Relaxed structures: GaAs0.5Sb0.5/Al0.9375Ga0.0625As0.4375Sb0.5625 on InP(001)

Each layer is strained to the substrate's lattice, and an alloy is one quasirandom cell.

A superlattice of the two layers (Al23As24Ga25Sb24), relaxed in r2SCAN:
96
Lattice="8.3226 0 0 0 8.3226 0 0 0 35.5883" pbc="T T T"
Ga 8.241 4.049 0.666
Ga 8.311 0.085 0.807
Ga 4.265 4.158 0.765
Ga 4.167 0.008 0.907
As 2.047 0.037 2.228
As 6.272 0.027 2.228
Sb 2.059 4.138 2.206
As 6.284 4.128 2.177
Ga 6.338 6.238 3.539
Ga 6.253 2.078 3.63
Ga 1.971 6.35 3.638
Ga 2.076 1.987 3.728
As 4.195 2.042 5.053
As 8.295 2.056 5.057
Sb 4.185 6.262 5.066
As 8.284 6.273 5.051
Ga 8.316 4.162 6.384
Ga 8.231 0.007 6.479
Ga 4.164 4.038 6.481
Ga 4.272 0.106 6.578
Sb 2.058 0.034 8.02
As 6.283 0.043 7.999
Sb 2.047 4.121 8.01
Sb 6.272 4.134 8.009
Ga 6.245 6.36 9.421
Ga 6.345 1.977 9.535
Ga 2.086 6.236 9.538
Ga 1.961 2.079 9.652
As 8.275 2.043 11.071
Sb 4.191 2.054 11.065
Sb 4.204 6.273 11.064
Sb 8.286 6.26 11.052
Ga 8.208 4.052 12.499
Ga 8.316 0.09 12.58
Ga 4.291 4.16 12.604
Ga 4.159 0.006 12.686
As 2.044 0.036 14.009
As 6.272 0.025 14
Sb 2.055 4.141 13.999
As 6.284 4.129 14.049
Ga 6.253 2.042 15.449
Ga 6.339 6.271 15.366
Ga 1.97 6.354 15.429
Ga 2.073 1.984 15.514
As 4.181 2.008 16.862
As 8.305 2.033 16.872
Sb 4.173 6.283 16.875
As 8.298 6.303 16.873
Al 8.309 4.164 18.142
Al 4.173 4.024 18.247
Al 8.302 0.017 18.334
Al 4.182 0.108 18.437
As 2.047 0.048 19.75
As 6.278 0.051 19.795
Sb 2.044 4.131 19.763
Sb 6.277 4.135 19.819
Al 2.076 6.36 21.182
Al 6.247 6.379 21.238
Al 1.971 1.979 21.3
Al 6.358 1.964 21.353
As 0.029 2.011 22.816
Sb 4.141 2.032 22.822
Sb 0.024 6.285 22.822
Sb 4.137 6.31 22.817
Al 0.009 4.033 24.236
Al 0.101 0.104 24.38
Al 4.161 4.172 24.354
Al 4.039 0.009 24.501
As 2.031 0.046 25.928
Sb 6.271 0.034 25.903
Sb 2.044 4.137 25.912
Sb 6.286 4.122 25.913
Ga 1.976 6.349 27.363
Al 2.069 1.98 27.469
Al 6.371 6.26 27.455
Al 6.244 2.054 27.563
As 0.023 2.034 28.896
As 4.131 2.009 28.887
As 0.034 6.3 28.901
Sb 4.137 6.28 28.888
Al 0.029 4.163 30.179
Al 4.13 4.029 30.279
Al 0.013 0.015 30.362
Al 4.148 0.102 30.461
As 2.047 0.048 31.827
As 6.275 0.049 31.771
Sb 6.273 4.134 31.796
Sb 2.044 4.128 31.855
Al 6.243 6.379 33.213
Al 6.357 1.961 33.333
Al 2.079 6.363 33.262
Al 1.959 1.972 33.386
Sb 4.179 2.028 34.843
As 8.297 2.011 34.847
Sb 4.182 6.3 34.847
Sb 8.302 6.283 34.84
